Relaxed point defects in BeGeN2 (Pna21)

Each is one defect in a periodic cell, named by the atoms that it adds and removes. Nearby atoms may have rearranged, and its site needn't be the most stable one. Unless it was free, the lattice is the bulk crystal's, which may come from another functional.

O in place of one N atom (Be32Ge32N63O, charge -1), loosely relaxed in r2SCAN:
128
Lattice="0 5.9063 -9.6753 0 -5.9063 -9.6753 -10.2882 5.9063 0" pbc="T T T"
O -9.761 5.971 -17.981
N -2.062 2.26 -17.555
N -4.653 3.744 -17.47
N -7.271 5.18 -17.428
Be -0.393 -0.872 -17.012
Ge -2.963 0.754 -16.937
Ge -5.582 2.212 -16.937
Be -8.119 3.711 -16.932
N -0.361 -0.665 -15.217
N -8.086 3.635 -15.173
N -2.951 3.639 -15.168
N -5.52 5.234 -15.166
N -3.028 0.798 -15.057
N -5.605 2.159 -15.06
N -8.207 6.707 -15.038
N -0.509 2.219 -14.932
Ge -2.095 -0.729 -14.528
Be -4.72 0.739 -14.518
Be -7.299 2.222 -14.522
Be -2.163 2.238 -14.487
Ge -9.823 3.695 -14.534
Ge -4.685 3.697 -14.52
Ge -7.263 5.189 -14.533
Be -9.886 6.68 -14.487
N -4.772 0.677 -12.753
N -7.339 2.278 -12.768
N -2.217 2.275 -12.727
N -9.823 3.749 -12.653
N -2.119 5.111 -12.653
N -9.923 6.582 -12.736
N -4.77 6.592 -12.749
N -7.346 8.186 -12.744
N -2.1 -0.796 -12.648
N -4.682 3.75 -12.643
N -7.247 5.117 -12.645
N -9.805 9.659 -12.618
Ge -0.451 -3.69 -12.091
Be -2.975 -2.219 -12.09
Be -5.56 -0.742 -12.087
Be -0.412 -0.743 -12.089
Ge -8.166 0.733 -12.12
Ge -3.039 0.729 -12.092
Ge -5.609 2.219 -12.102
Ge -0.47 2.224 -12.095
Be -8.128 3.7 -12.103
Be -2.997 3.69 -12.092
Be -5.56 5.169 -12.096
Ge -8.183 6.642 -12.097
N -0.421 5.156 -10.424
N -2.931 -2.286 -10.321
N -5.528 -0.688 -10.324
N -0.376 -0.694 -10.338
N -8.167 0.798 -10.265
N -8.091 3.645 -10.346
N -2.962 3.62 -10.334
N -5.512 5.228 -10.332
N -8.088 9.556 -10.312
N -0.434 -3.776 -10.21
N -3.047 0.778 -10.217
N -0.474 2.144 -10.222
N -5.617 2.157 -10.228
N -8.181 6.706 -10.219
N -3.029 6.702 -10.216
N -5.604 8.067 -10.216
Be -9.855 0.619 -9.792
Ge -4.672 -2.214 -9.669
Ge -2.102 -0.743 -9.668
Be -4.743 0.731 -9.676
Be -7.314 2.218 -9.693
Be -2.164 2.202 -9.678
Ge -9.819 3.685 -9.651
Ge -4.689 3.682 -9.672
Ge -7.249 5.176 -9.68
Ge -2.116 5.155 -9.696
Be -9.878 6.638 -9.679
Be -4.715 6.648 -9.669
Be -7.3 8.132 -9.67
Ge -9.83 9.584 -9.666
Be -2.107 -3.705 -9.639
Ge -7.266 -0.713 -9.621
N -4.79 0.681 -7.918
N -7.368 2.295 -7.945
N -2.214 2.254 -7.915
N -9.907 6.571 -7.921
N -4.717 6.592 -7.911
N -7.319 8.188 -7.912
N -2.103 -0.785 -7.794
N -4.683 3.733 -7.799
N -9.801 3.857 -7.801
N -7.217 5.138 -7.804
N -2.092 5.087 -7.82
N -9.822 9.524 -7.79
Be -5.592 -0.722 -7.251
Be -0.403 -0.726 -7.259
Ge -3.064 0.728 -7.261
Ge -8.413 0.849 -7.267
Ge -5.651 2.206 -7.266
Be -8.128 3.727 -7.275
Be -2.988 3.679 -7.262
Be -5.528 5.174 -7.261
Ge -8.173 6.654 -7.267
Ge -0.244 -3.696 -7.153
Be -2.925 -2.234 -7.248
Ge -0.486 2.154 -7.249
N -0.374 -0.66 -5.486
N -8.093 3.642 -5.501
N -2.94 3.634 -5.498
N -5.507 5.228 -5.499
N -3.049 0.799 -5.384
N -5.624 2.162 -5.385
N -0.476 2.155 -5.373
N -8.18 6.705 -5.389
Ge -7.245 5.171 -4.852
Ge -2.112 -0.732 -4.848
Be -4.74 0.743 -4.837
Be -7.321 2.215 -4.84
Be -2.159 2.214 -4.833
Ge -9.822 3.716 -4.809
Ge -4.676 3.688 -4.845
Be -9.877 6.653 -4.832
N -2.191 2.271 -3.071
N -9.91 6.585 -3.083
N -4.671 3.744 -2.964
N -7.239 5.109 -2.978
Be -0.427 -0.761 -2.445
Ge -3.034 0.738 -2.417
Ge -5.611 2.22 -2.415
Be -8.125 3.703 -2.399

O in place of one N atom (Be32Ge32N63O, atomic moments summing to 0.7 μB), loosely relaxed in r2SCAN:
128
Lattice="0 5.9063 -9.6753 0 -5.9063 -9.6753 -10.2882 5.9063 0" pbc="T T T"
O -9.826 6.258 -17.787
N -2.139 2.274 -17.572
N -4.664 3.744 -17.476
N -7.252 5.124 -17.469
Be -0.412 -0.832 -16.962
Ge -3.004 0.748 -16.932
Ge -5.595 2.213 -16.934
Be -8.121 3.683 -16.935
N -0.366 -0.673 -15.203
N -8.089 3.632 -15.176
N -2.951 3.639 -15.169
N -5.522 5.227 -15.172
N -3.035 0.797 -15.056
N -5.609 2.159 -15.059
N -8.203 6.697 -15.065
N -0.5 2.197 -14.967
Ge -2.101 -0.732 -14.524
Be -4.727 0.738 -14.516
Be -7.301 2.213 -14.519
Be -2.175 2.227 -14.49
Ge -9.823 3.691 -14.523
Ge -4.682 3.693 -14.516
Ge -7.256 5.17 -14.52
Be -9.89 6.662 -14.505
N -4.771 0.676 -12.754
N -7.341 2.272 -12.761
N -9.918 6.581 -12.751
N -4.769 6.587 -12.753
N -7.344 8.175 -12.755
N -2.212 2.271 -12.736
N -2.101 -0.795 -12.648
N -9.822 3.745 -12.646
N -4.68 3.746 -12.64
N -7.249 5.113 -12.644
N -2.108 5.11 -12.641
N -9.812 9.655 -12.623
Ge -0.459 -3.693 -12.091
Be -2.977 -2.218 -12.094
Be -5.553 -0.744 -12.096
Be -0.413 -0.744 -12.096
Ge -8.173 0.73 -12.114
Ge -3.039 0.729 -12.091
Ge -5.608 2.215 -12.101
Ge -0.469 2.216 -12.102
Be -8.128 3.692 -12.1
Be -2.99 3.69 -12.092
Be -5.556 5.167 -12.097
Ge -8.184 6.64 -12.097
N -0.383 5.189 -10.364
N -2.932 -2.281 -10.33
N -5.512 -0.689 -10.334
N -0.373 -0.689 -10.341
N -8.087 3.634 -10.342
N -2.95 3.625 -10.334
N -5.512 5.225 -10.336
N -8.081 9.536 -10.33
N -0.442 -3.771 -10.207
N -8.174 0.784 -10.241
N -3.043 0.783 -10.217
N -0.472 2.143 -10.226
N -5.614 2.155 -10.225
N -8.181 6.696 -10.222
N -3.03 6.7 -10.217
N -5.605 8.062 -10.221
Be -9.854 0.67 -9.755
Be -2.132 -3.699 -9.657
Ge -4.668 -2.223 -9.677
Ge -7.245 -0.74 -9.671
Ge -2.102 -0.741 -9.674
Be -4.734 0.733 -9.677
Be -7.307 2.211 -9.693
Be -2.162 2.204 -9.678
Ge -9.818 3.689 -9.672
Ge -4.681 3.685 -9.68
Ge -7.246 5.168 -9.679
Ge -2.109 5.16 -9.689
Be -9.875 6.636 -9.68
Be -4.721 6.644 -9.673
Be -7.296 8.116 -9.675
Ge -9.821 9.569 -9.687
N -4.78 0.679 -7.917
N -7.361 2.276 -7.932
N -2.204 2.266 -7.916
N -9.91 6.585 -7.919
N -4.744 6.588 -7.914
N -7.329 8.175 -7.917
N -2.105 -0.787 -7.798
N -4.679 3.741 -7.805
N -9.806 3.822 -7.811
N -7.232 5.118 -7.803
N -2.09 5.108 -7.812
N -9.817 9.596 -7.809
Be -2.963 -2.217 -7.251
Be -5.562 -0.74 -7.257
Be -0.412 -0.72 -7.255
Ge -3.048 0.735 -7.257
Ge -8.211 0.753 -7.262
Ge -5.621 2.214 -7.263
Ge -0.472 2.19 -7.256
Be -8.134 3.709 -7.262
Be -2.984 3.687 -7.26
Be -5.542 5.17 -7.259
Ge -8.176 6.643 -7.263
Ge -0.38 -3.653 -7.187
N -0.374 -0.668 -5.491
N -8.092 3.638 -5.499
N -2.941 3.634 -5.499
N -5.511 5.225 -5.499
N -3.045 0.797 -5.382
N -5.62 2.16 -5.387
N -0.47 2.16 -5.381
N -8.182 6.699 -5.386
Ge -2.11 -0.733 -4.84
Be -4.736 0.739 -4.839
Be -7.313 2.219 -4.842
Be -2.159 2.214 -4.836
Ge -9.82 3.709 -4.819
Ge -4.677 3.687 -4.843
Ge -7.246 5.169 -4.846
Be -9.876 6.649 -4.836
N -2.194 2.27 -3.074
N -9.913 6.584 -3.078
N -4.671 3.742 -2.967
N -7.241 5.107 -2.97
Be -0.415 -0.751 -2.426
Ge -3.034 0.735 -2.419
Ge -5.609 2.216 -2.422
Be -8.124 3.691 -2.415

O in place of one N atom (Be80Ge80N159O, charge +1), loosely relaxed in r2SCAN:
320
Lattice="-5.1441 0 -14.5129 5.1441 11.8126 -9.6753 5.1441 -11.8126 -9.6753" pbc="T T T"
Be 4.692 -0.804 -31.415
N 4.772 -0.681 -29.698
N 4.688 2.156 -29.578
Be 2.981 -3.695 -29.025
Ge 3.033 -0.737 -29.024
Be 5.553 0.731 -29.026
Be 2.97 2.214 -29.02
Ge 3.036 5.174 -29.025
N 2.941 -3.64 -27.266
N 5.515 0.68 -27.276
N 2.942 2.272 -27.271
N 5.608 -2.164 -27.154
N 3.037 -0.794 -27.154
N 3.037 5.118 -27.152
Ge 2.103 -5.176 -26.609
Ge 4.676 -3.694 -26.609
Be 2.159 -2.219 -26.608
Be 4.732 -0.741 -26.611
Ge 2.103 0.735 -26.61
Ge 4.677 2.217 -26.61
Be 2.159 3.695 -26.608
Ge 2.104 6.645 -26.609
N 4.774 -0.683 -24.854
N 2.205 -8.18 -24.847
N 2.201 -2.276 -24.849
N 2.201 3.635 -24.849
N 2.103 -5.117 -24.733
N 4.679 -3.749 -24.734
N 2.107 0.793 -24.738
N 7.252 0.792 -24.742
N 4.68 2.158 -24.74
N 2.106 6.701 -24.733
Be 0.419 -11.071 -24.275
Ge 0.471 -8.122 -24.207
Ge 3.039 -6.639 -24.189
Be 0.411 -5.169 -24.187
Be 2.983 -3.694 -24.19
Ge 0.466 -2.22 -24.191
Ge 5.611 -2.219 -24.194
Ge 3.038 -0.736 -24.195
Be 0.411 0.737 -24.192
Be 5.556 0.736 -24.195
Be 2.983 2.214 -24.192
Ge 0.466 3.688 -24.191
Ge 5.61 3.687 -24.195
Ge 3.039 5.171 -24.191
Be 0.412 6.646 -24.189
Ge 0.467 9.589 -24.191
O 0.396 -11.095 -22.401
N 0.369 -5.23 -22.425
N 2.944 -3.636 -22.429
N 0.372 0.68 -22.432
N 5.515 0.679 -22.436
N 2.945 2.271 -22.432
N 0.372 6.591 -22.427
N 2.938 8.179 -22.425
N 0.477 -8.078 -22.326
N 3.036 -6.7 -22.313
N 0.468 -2.163 -22.317
N 5.613 -2.161 -22.318
N 3.04 -0.795 -22.319
N 8.187 -0.793 -22.32
N 0.467 3.746 -22.316
N 5.613 3.745 -22.32
N 3.039 5.113 -22.316
N 0.459 9.665 -22.312
Be 2.169 -8.111 -21.762
Be -0.414 -6.635 -21.768
Ge 2.106 -5.169 -21.77
Ge -0.466 -3.687 -21.771
Ge 4.679 -3.686 -21.772
Be 2.162 -2.214 -21.771
Be 7.306 -2.214 -21.773
Be -0.41 -0.74 -21.773
Be 4.733 -0.74 -21.773
Ge 2.107 0.733 -21.775
Ge 7.248 0.733 -21.781
Ge -0.465 2.217 -21.775
Ge 4.68 2.217 -21.777
Be 2.162 3.689 -21.771
Be -0.412 5.165 -21.769
Be 4.734 5.165 -21.771
Ge 2.107 6.636 -21.769
Ge -0.469 8.118 -21.769
Be 2.154 9.588 -21.765
Ge -0.503 -9.521 -21.745
N 2.205 -8.175 -20.01
N -0.372 -6.59 -20.011
N 4.774 -6.585 -20.008
N 2.202 -2.271 -20.01
N 7.348 -2.269 -20.008
N -0.37 -0.682 -20.011
N 4.775 -0.681 -20.011
N 2.203 3.631 -20.01
N 7.351 3.628 -20.01
N -0.37 5.222 -20.009
N 4.777 5.22 -20.009
N 2.198 9.537 -20.01
N 2.106 -5.111 -19.896
N -0.465 -3.746 -19.896
N 4.68 -3.743 -19.896
N 2.107 0.792 -19.899
N 7.253 0.794 -19.903
N -0.466 2.158 -19.9
N 4.681 2.157 -19.899
N 2.107 6.694 -19.894
N -0.467 8.064 -19.895
Ge 3.042 -6.634 -19.351
Be 5.558 -5.163 -19.35
Be -2.159 -3.692 -19.35
Ge 0.467 -2.217 -19.353
Ge 5.61 -2.217 -19.352
Ge -2.105 -0.734 -19.357
Ge 3.039 -0.735 -19.355
Ge 8.178 -0.733 -19.359
Be 0.413 0.738 -19.355
Be 5.555 0.738 -19.355
Be -2.159 2.213 -19.357
Be 2.985 2.211 -19.353
Be 8.128 2.209 -19.366
Ge 0.467 3.685 -19.354
Ge 5.612 3.683 -19.355
Ge -2.105 5.169 -19.354
Ge 3.041 5.166 -19.353
Be 2.99 -9.587 -19.349
Ge 0.477 -8.114 -19.345
Be 0.412 -5.164 -19.349
Be 2.985 -3.689 -19.35
Be 0.413 6.639 -19.349
Be 2.985 8.112 -19.349
Ge 0.466 9.587 -19.348
N 2.944 -9.542 -17.597
N 0.37 -5.22 -17.589
N 5.516 -5.222 -17.589
N -2.203 -3.63 -17.589
N 2.943 -3.632 -17.589
N 8.086 -3.633 -17.588
N 0.37 0.68 -17.592
N 5.516 0.68 -17.592
N -2.201 2.271 -17.592
N 2.945 2.269 -17.59
N 8.095 2.253 -17.599
N 0.37 6.582 -17.59
N 5.516 6.584 -17.589
N 2.943 8.172 -17.59
N 0.464 -8.067 -17.479
N 3.038 -6.697 -17.478
N 0.465 -2.158 -17.478
N 5.615 -2.158 -17.475
N -2.108 -0.791 -17.479
N 3.039 -0.793 -17.478
N 8.202 -0.78 -17.479
N 0.465 3.743 -17.478
N 5.617 3.74 -17.477
N -2.108 5.109 -17.479
N 3.04 5.108 -17.476
Ge 2.106 -11.079 -16.937
Be 2.163 -8.12 -16.935
Be -0.413 -6.64 -16.932
Be 4.734 -6.644 -16.933
Ge 2.105 -5.169 -16.933
Ge 7.25 -5.173 -16.932
Ge -0.467 -3.684 -16.933
Ge 4.678 -3.687 -16.933
Be -2.987 -2.213 -16.936
Be 2.159 -2.213 -16.932
Be 7.304 -2.22 -16.929
Be -0.412 -0.738 -16.936
Be 4.729 -0.741 -16.931
Ge -3.038 0.737 -16.946
Ge 2.105 0.733 -16.934
Ge 7.241 0.727 -16.926
Ge -0.465 2.217 -16.938
Ge 4.676 2.217 -16.932
Be -2.983 3.69 -16.937
Be 2.16 3.688 -16.932
Be 7.297 3.697 -16.93
Be -0.414 5.163 -16.933
Be 4.733 5.165 -16.931
Ge 2.105 6.635 -16.932
Ge 4.679 8.122 -16.934
Be 2.161 9.593 -16.934
N 2.203 -8.178 -15.177
N -0.371 -6.586 -15.174
N 4.774 -6.589 -15.173
N -2.946 -2.272 -15.171
N 2.198 -2.272 -15.17
N 7.344 -2.272 -15.172
N -0.374 -0.68 -15.172
N 4.77 -0.682 -15.17
N 2.199 3.632 -15.17
N 7.346 3.633 -15.172
N -0.373 5.223 -15.171
N 4.773 5.223 -15.17
N 2.203 9.538 -15.175
N 4.679 -9.654 -15.065
N 2.105 -5.113 -15.058
N 7.249 -5.115 -15.057
N -0.47 -3.744 -15.057
N 4.677 -3.746 -15.058
N -3.049 0.793 -15.054
N 2.101 0.791 -15.057
N 7.251 0.794 -15.057
N -0.471 2.159 -15.06
N 4.677 2.159 -15.057
N 2.106 6.697 -15.058
N 4.68 8.066 -15.058
Be 2.985 -9.598 -14.522
Ge 5.611 -8.126 -14.52
Ge 3.039 -6.641 -14.518
Be 0.41 -5.166 -14.514
Be 5.554 -5.168 -14.513
Be -2.16 -3.695 -14.511
Be 2.982 -3.692 -14.512
Ge 0.464 -2.219 -14.515
Ge 5.607 -2.22 -14.513
Ge -2.107 -0.739 -14.531
Ge 3.035 -0.736 -14.515
Be 0.41 0.74 -14.514
Be 5.549 0.737 -14.511
Be -2.158 2.217 -14.525
Be 2.98 2.212 -14.513
Ge 0.465 3.687 -14.519
Ge 5.608 3.688 -14.513
Ge 3.037 5.17 -14.514
Be 0.412 6.643 -14.512
Be 5.555 6.644 -14.512
Be 2.984 8.118 -14.515
Ge 3.04 11.076 -14.523
N 2.943 -9.543 -12.758
N 0.369 -5.224 -12.752
N 5.512 -5.229 -12.752
N 2.941 -3.637 -12.751
N 0.366 0.68 -12.751
N 5.512 0.681 -12.754
N -2.208 2.274 -12.756
N 2.941 2.27 -12.752
N 0.37 6.587 -12.751
N 5.514 6.591 -12.751
N 2.942 8.179 -12.753
N -2.13 -0.794 -12.651
N 5.61 -8.07 -12.643
N 3.038 -6.702 -12.643
N 0.459 -2.159 -12.638
N 5.609 -2.164 -12.639
N 3.034 -0.794 -12.639
N 0.462 3.747 -12.642
N 5.609 3.747 -12.639
N 3.037 5.113 -12.638
N 5.609 9.656 -12.64
Ge 4.677 -9.594 -12.109
Be 2.16 -8.122 -12.098
Be 4.73 -6.647 -12.099
Ge 2.105 -5.175 -12.097
Ge -0.469 -3.69 -12.095
Ge 4.677 -3.691 -12.096
Be 2.16 -2.217 -12.094
Be -0.406 -0.743 -12.094
Be 4.731 -0.741 -12.095
Ge -2.966 0.74 -12.073
Ge 2.106 0.734 -12.096
Ge -0.455 2.224 -12.096
Ge 4.677 2.219 -12.095
Be 2.162 3.692 -12.094
Be -0.411 5.17 -12.093
Be 4.732 5.169 -12.093
Ge 2.106 6.641 -12.096
Ge 4.676 8.127 -12.099
Be 4.733 11.075 -12.102
N 4.771 -6.592 -10.334
N 2.202 -2.275 -10.333
N -0.373 -0.686 -10.337
N 4.772 -0.684 -10.335
N 2.201 3.636 -10.333
N 4.774 5.228 -10.332
N 4.78 11.141 -10.315
N 4.688 -9.662 -10.218
N 2.107 -5.118 -10.22
N -0.466 -3.75 -10.22
N 4.679 -3.751 -10.22
N -3.047 0.787 -10.228
N 2.105 0.79 -10.222
N -0.468 2.162 -10.223
N 4.678 2.161 -10.222
N 2.108 6.703 -10.22
N 4.677 8.071 -10.221
Ge 3.036 -6.643 -9.677
Be 0.412 -5.172 -9.675
Be 2.985 -3.696 -9.676
Ge 0.468 -2.224 -9.677
Ge -2.102 -0.75 -9.673
Ge 3.038 -0.737 -9.677
Be 0.413 0.737 -9.679
Be 2.984 2.214 -9.678
Ge 0.468 3.691 -9.677
Ge 3.039 5.174 -9.676
Be 2.983 8.121 -9.675
N 2.945 -3.638 -7.915
N 0.372 0.68 -7.919
N 2.944 2.271 -7.918
N 3.039 -6.704 -7.799
N 0.467 -2.164 -7.804
N -2.107 -0.795 -7.806
N 3.039 -0.795 -7.803
N 0.466 3.746 -7.804
N 3.039 5.115 -7.802
Ge 2.105 -5.171 -7.257
Be 2.162 -2.216 -7.258
Be -0.407 -0.74 -7.262
Ge 2.108 0.734 -7.263
Ge -0.464 2.217 -7.262
Be 2.162 3.691 -7.26
N 2.203 -2.272 -5.496
N -0.369 -0.683 -5.502
N 2.202 3.633 -5.498
N 2.107 -5.114 -5.383
N 2.106 0.792 -5.388
Ge 0.468 -2.219 -4.843
Be 0.413 0.737 -4.847
N 0.37 0.68 -3.079
